Relaxed surfaces of Mg2HgTe3 (Cc)

Miller indices refer to the conventional cell with roughly a = 8.0 Å, b = 13.9 Å, c = 8.0 Å, beta = 109.7°. A slab's termination, or an adsorbate's site, needn't be the most stable one. Unless it was free, the lattice is the bulk crystal's, which may come from another functional.

A (010) slab with H2O added as an adsorbate (2 H, 4 Hg, 8 Mg, 1 O and 12 Te atoms), relaxed in r2SCAN with the first 16 atoms held:
27
Lattice="7.9564 0 0 2.6729 7.5142 0 0 0 25.8197" pbc="T T F"
Te 8.046 2.806 5.74
Te 5.359 6.641 5.739
Mg 0.296 0.195 6.533
Hg 5.686 4.013 6.547
Mg 9.242 3.692 8.078
Mg 6.578 7.46 8.089
Te 3.905 2.741 8.32
Te 9.195 6.482 8.256
Te 7.883 2.794 10.404
Te 5.306 6.512 10.438
Mg 5.226 3.713 10.589
Hg 10.57 7.457 10.616
Hg 9.234 3.7 12.704
Mg 6.563 7.47 12.731
Te 3.97 2.755 12.882
Te 9.22 6.551 12.916
Te 5.259 6.514 15.033
Te 7.88 2.745 15.055
Mg 5.235 3.703 15.214
Mg 10.573 7.451 15.223
Hg 4.364 0.268 16.814
Mg 1.375 3.777 17.214
Te 4.026 2.907 17.602
Te 9.405 6.567 17.602
H 8.014 1.913 18.585
O 8.053 2.882 18.598
H 7.122 3.155 18.571

A (010) slab (4 Hg, 8 Mg and 12 Te atoms), relaxed in r2SCAN with the first 16 atoms held:
24
Lattice="7.9564 0 0 2.6729 7.5142 0 0 0 25.8197" pbc="T T F"
Te 8.046 2.806 5.74
Te 5.359 6.641 5.739
Mg 0.296 0.195 6.533
Hg 5.686 4.013 6.547
Mg 9.242 3.692 8.078
Mg 6.578 7.46 8.089
Te 3.905 2.741 8.32
Te 9.195 6.482 8.256
Te 7.883 2.794 10.404
Te 5.306 6.512 10.438
Mg 5.226 3.713 10.589
Hg 10.57 7.457 10.616
Hg 9.234 3.7 12.704
Mg 6.563 7.47 12.731
Te 3.97 2.755 12.882
Te 9.22 6.551 12.916
Te 5.24 6.499 14.996
Te 7.869 2.724 15.065
Mg 5.255 3.704 15.224
Mg 10.579 7.449 15.239
Hg 4.341 0.255 16.786
Mg 1.645 3.938 16.793
Te 4.044 2.89 17.583
Te 9.376 6.552 17.573
